Relaxed structures: C2/c SrSiO3(11-1) on C2/m Ca3V2O8(100)

1 cell of SrSiO3(11-1) on 2 of Ca3V2O8(100), with [1-10] along [001]; the film is strained by +0.3% and −1.0% in the plane and +0.4% along its normal. The learned potential PET-MAD placed the film on the substrate, for up to three pairs of terminations. DFT then relaxed up to 6 Å on each side of the interface, with the rest of the substrate held and the rest of the film rigid, and the same atoms of each slab alone.

The interface (30 Ca, 152 O, 24 Si, 24 Sr and 20 V atoms), relaxed in r2SCAN+rVV10:
250
Lattice="0 7.0354 0 -10.9668 0 0 0 0 60.48" pbc="T T F"
O -8.87 4.153 7.634
O -3.386 4.153 7.634
O -8.957 1.525 8.382
O -3.473 1.525 8.382
Ca -10.889 4.885 8.356
Ca -5.406 4.885 8.356
V -8.394 3.038 8.806
V -2.911 3.038 8.806
O -6.66 3.152 9.182
O -1.176 3.152 9.182
O -6.8 6.466 9.424
O -1.317 6.466 9.424
O -9.698 6.131 9.848
O -4.215 6.131 9.848
Ca -10.734 1.307 9.887
Ca -5.25 1.307 9.887
O -9.394 3.381 10.202
O -3.91 3.381 10.202
V -8.136 6.451 10.497
V -2.652 6.451 10.497
O -8.272 0.863 11.369
O -2.788 0.863 11.369
Ca -10.896 4.714 11.536
Ca -5.413 4.714 11.536
O -7.832 5.219 11.654
O -2.349 5.219 11.654
O -5.661 2.42 11.961
O -0.178 2.42 11.961
Ca -8.152 2.927 12.3
Ca -2.669 2.927 12.3
O -10.9 6.73 12.472
O -5.417 6.73 12.472
V -5.483 1.21 13.172
V 0 1.21 13.172
O -9.564 4.289 13.842
O -6.886 4.289 13.842
O -4.081 4.289 13.842
O -1.403 4.289 13.842
Ca -8.225 6.346 13.993
Ca -2.742 6.346 13.993
O -9.564 1.368 14.145
O -6.886 1.368 14.145
O -4.081 1.368 14.145
O -1.403 1.368 14.145
V -5.483 4.446 14.814
V 0 4.446 14.814
O -5.483 5.962 15.558
O 0 5.962 15.558
Ca -8.225 2.64 15.656
Ca -2.742 2.64 15.656
O -5.483 3.215 16.009
O 0 3.215 16.009
O -8.225 0.326 16.237
O -2.742 0.326 16.237
Ca -5.483 0.901 16.591
Ca 0 0.901 16.591
O -8.225 4.614 16.688
O -2.742 4.614 16.688
V -8.225 6.13 17.432
V -2.742 6.13 17.432
O -9.628 2.173 18.102
O -6.822 2.173 18.102
O -4.144 2.173 18.102
O -1.339 2.173 18.102
Ca -5.483 4.231 18.253
Ca 0 4.231 18.253
O -9.628 6.288 18.404
O -6.822 6.288 18.404
O -4.144 6.288 18.404
O -1.339 6.288 18.404
V -8.225 2.331 19.074
V -2.742 2.331 19.074
O -8.225 3.847 19.818
O -2.742 3.847 19.818
Ca -5.483 0.525 19.916
Ca 0 0.525 19.916
O -8.225 1.1 20.269
O -2.742 1.1 20.269
O -5.483 5.246 20.497
O 0 5.246 20.497
O -5.483 2.499 20.948
O 0 2.499 20.948
Ca -8.225 5.821 20.851
Ca -2.742 5.821 20.851
V -5.483 4.015 21.692
V 0 4.015 21.692
O -9.564 0.058 22.362
O -6.886 0.058 22.362
O -4.081 0.058 22.362
O -1.403 0.058 22.362
Ca -8.225 2.115 22.513
Ca -2.742 2.115 22.513
O -9.564 4.173 22.664
O -6.886 4.173 22.664
O -4.081 4.173 22.664
O -1.403 4.173 22.664
V -5.478 0.166 23.34
V -0.011 0.284 23.328
O -0.057 1.835 23.975
O -5.415 1.672 24.084
Ca -8.381 5.397 24.148
Ca -2.611 5.562 24.174
O -5.357 5.976 24.558
O -0.208 6.164 24.581
O -7.859 3.154 24.829
O -2.72 3.184 24.771
O -8.171 0.457 24.895
Ca -5.522 3.722 24.873
O -3.024 0.436 25.457
Ca -0.291 3.508 25.553
V -8.249 1.829 25.846
V -2.946 2.042 26.029
O -9.527 4.848 26.149
O -9.796 1.909 26.627
Ca -5.318 0.116 26.713
Ca -0.38 0.009 26.79
O -4.429 2.453 26.798
O -1.545 5.037 26.771
O -6.919 5.412 26.826
O -1.586 2.112 27.032
O -7.117 1.755 27.12
V -8.503 5.203 27.425
O -4.186 5.257 27.636
V -2.543 5.318 28.166
Ca -5.766 3.646 28.301
O -9.322 6.473 28.274
O -8.274 3.937 28.573
O -2.019 6.873 28.659
Ca -8.923 1.722 28.812
O -5.147 0.743 28.911
O -2.291 4.253 29.462
Sr -2.972 1.875 29.767
Si -6.048 0.159 30.067
O -6.175 5.517 30.106
O -7.587 0.604 30.197
O -4.887 3.328 30.499
Sr -8.813 5.288 30.552
O -9.867 2.456 30.704
Si -5.793 4.37 31.271
O -5.357 0.592 31.496
O -1.471 2.479 31.805
Si -10.885 2.848 31.848
O -7.18 3.871 31.921
O -10.764 4.524 32.059
Sr -2.434 4.85 32.289
Sr -7.84 1.494 32.46
O -5.005 5.201 32.474
O -9.008 6.336 32.82
Si -4.886 6.851 32.857
O -3.337 0.021 33.076
O -10.282 2.244 33.284
Si -10.283 5.527 33.33
O -0.649 6.204 33.845
O -6.006 0.157 33.953
Sr -1.706 1.327 34.209
Sr -7.133 4.933 34.322
O -2.715 3.81 34.519
O -9.766 4.508 34.534
Si -9.732 2.85 34.736
O -8.181 2.484 34.819
Si -3.798 3.469 35.644
O -5.346 3.82 35.569
O -10.821 2.486 35.837
O -3.745 1.817 35.862
Sr -6.393 1.412 36.068
Sr -0.865 4.988 36.165
O -7.463 6.037 36.451
O -1.969 0.083 36.568
Si -3.273 0.812 37.108
O -3.243 4.109 37.084
O -10.07 6.016 37.522
Si -8.526 6.394 37.577
O -4.595 0.107 37.653
O -8.443 1.012 37.772
Sr -0.109 1.416 38.046
Sr -5.593 4.936 38.047
O -2.742 1.825 38.323
O -6.587 2.725 38.442
Si -2.659 3.478 38.517
O -1.115 3.857 38.57
Si -7.91 2.023 38.988
O -7.943 5.762 39.009
O -9.212 2.756 39.527
O -3.719 3.831 39.646
Sr -10.322 4.884 39.928
Sr -4.792 1.425 40.026
O -7.44 1.018 40.233
O -0.358 0.344 40.256
Si -7.385 6.401 40.448
O -5.836 6.051 40.519
O -2.998 0.337 41.288
Si -1.45 7.022 41.364
O -1.397 5.369 41.582
O -8.473 6.038 41.556
Sr -4.045 4.965 41.787
Sr -9.484 1.505 41.884
O -5.115 2.555 42.17
O -10.588 3.635 42.288
O -0.895 0.626 42.804
Si -0.925 4.365 42.827
O -7.722 2.533 43.242
Si -6.178 2.911 43.297
O -2.247 3.66 43.372
O -6.095 4.564 43.492
Sr -3.245 1.453 43.767
Sr -8.728 4.969 43.765
O -0.394 5.377 44.042
O -4.239 6.278 44.161
Si -0.31 7.031 44.236
O -9.734 0.374 44.289
O -5.595 2.28 44.728
Si -5.562 5.576 44.707
O -6.864 6.309 45.246
O -1.371 0.349 45.366
Sr -7.973 1.401 45.648
Sr -2.444 4.977 45.745
O -8.977 3.897 45.976
O -5.092 4.571 45.953
O -3.488 2.568 46.239
Si -5.037 2.918 46.168
O -0.629 3.92 47.044
Si -10.053 3.555 47.112
O -9.992 1.893 47.322
O -6.15 2.585 47.258
Sr -1.699 1.488 47.503
Sr -7.13 5.063 47.625
O -2.861 6.088 47.821
O -8.23 0.122 47.982
Si -9.508 0.875 48.546
O -9.437 4.147 48.549
Si -3.844 6.473 49.001
O -10.84 0.209 49.12
O -3.736 1.091 49.139
O -5.427 6.172 49.064
Sr -6.316 1.581 49.376
Sr -0.866 5.017 49.698
O -8.903 1.825 49.785
O -1.919 2.782 49.89
Si -8.943 3.5 50.017
O -7.413 3.922 50.172
Si -3.284 2.103 50.394
O -3.213 5.862 50.392
O -4.624 2.894 50.68
O -10.097 3.733 51.068
Sr -0.292 1.486 51.305
Sr -5.448 4.909 51.374
O -2.854 1.165 51.67
O -1.186 6.29 51.93
Si -2.765 6.533 51.912
O -3.904 5.996 52.848

The strained slab of C2/c SrSiO3(11-1) alone (72 O, 24 Si and 24 Sr atoms), relaxed in r2SCAN+rVV10:
120
Lattice="0 7.0354 0 -10.9668 0 0 0 0 38.4" pbc="T T F"
O -4.956 0.439 7.255
O -7.654 0.104 8.209
Si -6.072 6.914 8.209
O -5.956 5.25 8.451
Sr -3.376 1.479 8.737
Sr -8.529 4.907 8.793
O -9.68 2.66 9.048
O -4.195 3.501 9.433
O -5.607 0.538 9.727
Si -5.537 4.297 9.719
O -1.409 2.468 9.934
Si -10.844 2.894 10.09
O -6.907 3.621 10.217
O -10.885 4.565 10.329
Sr -7.954 1.383 10.43
Sr -2.495 4.814 10.734
O -5.083 5.305 10.976
O -8.941 6.181 10.988
O -3.392 0.227 11.051
Si -4.975 6.958 11.115
O -10.355 2.248 11.56
Si -10.278 5.519 11.561
O -0.591 6.278 12.124
O -5.961 0.307 12.294
Sr -1.691 1.337 12.489
Sr -7.127 4.91 12.604
O -2.672 3.813 12.847
O -9.799 4.501 12.786
Si -9.737 2.84 12.996
O -8.191 2.474 13.057
Si -3.789 3.477 13.938
O -5.337 3.828 13.863
O -10.812 2.493 14.131
O -3.736 1.824 14.156
Sr -6.384 1.42 14.361
Sr -0.856 4.996 14.459
O -7.454 6.045 14.744
O -1.96 0.09 14.862
Si -3.264 0.82 15.402
O -3.234 4.116 15.378
O -10.061 6.024 15.816
O -4.586 0.115 15.947
Si -8.517 6.402 15.871
O -8.434 1.019 16.066
Sr -0.1 1.424 16.34
Sr -5.584 4.943 16.341
O -2.733 1.832 16.617
O -6.578 2.733 16.735
Si -2.65 3.486 16.81
O -1.106 3.865 16.864
Si -7.901 2.03 17.281
O -7.934 5.77 17.303
O -9.203 2.764 17.82
O -3.71 3.839 17.94
Sr -10.312 4.891 18.222
Sr -4.783 1.432 18.32
O -7.431 1.026 18.527
O -0.349 0.352 18.55
Si -7.376 6.408 18.742
O -5.827 6.059 18.813
O -2.989 0.345 19.582
Si -1.441 7.029 19.657
O -1.388 5.377 19.875
O -8.464 6.046 19.85
Sr -4.036 4.973 20.081
Sr -9.475 1.513 20.178
O -5.106 2.562 20.464
O -10.579 3.643 20.582
O -0.886 0.634 21.098
Si -0.916 4.372 21.121
O -7.713 2.541 21.536
Si -6.169 2.919 21.59
O -2.238 3.667 21.666
O -6.086 4.572 21.786
Sr -3.236 1.46 22.061
Sr -8.719 4.976 22.059
O -0.385 5.385 22.336
Si -0.301 0.003 22.53
O -4.23 6.285 22.455
O -9.725 0.382 22.583
O -5.586 2.287 23.022
Si -5.553 5.583 23.001
O -6.855 6.316 23.54
O -1.362 0.356 23.66
Sr -7.965 1.408 23.942
Sr -2.435 4.985 24.039
O -5.083 4.578 24.247
O -8.968 3.904 24.27
O -3.479 2.576 24.533
Si -5.028 2.925 24.462
O -0.62 3.927 25.338
Si -10.044 3.562 25.405
O -9.982 1.901 25.616
O -6.141 2.592 25.552
Sr -1.69 1.495 25.796
Sr -7.121 5.07 25.919
O -2.852 6.095 26.115
O -8.221 0.129 26.276
Si -9.499 0.883 26.84
O -9.428 4.155 26.843
Si -3.836 6.481 27.295
O -10.831 0.216 27.414
O -3.727 1.099 27.433
O -5.418 6.179 27.357
Sr -6.307 1.589 27.669
Sr -0.857 5.024 27.992
O -8.894 1.833 28.078
O -1.91 2.789 28.184
Si -8.934 3.507 28.311
O -7.404 3.93 28.466
Si -3.275 2.11 28.688
O -3.204 5.87 28.686
O -4.615 2.902 28.973
O -10.088 3.74 29.362
Sr -0.283 1.493 29.599
Sr -5.439 4.916 29.667
O -2.845 1.172 29.964
O -1.177 6.298 30.224
Si -2.756 6.541 30.205
O -3.894 6.003 31.142
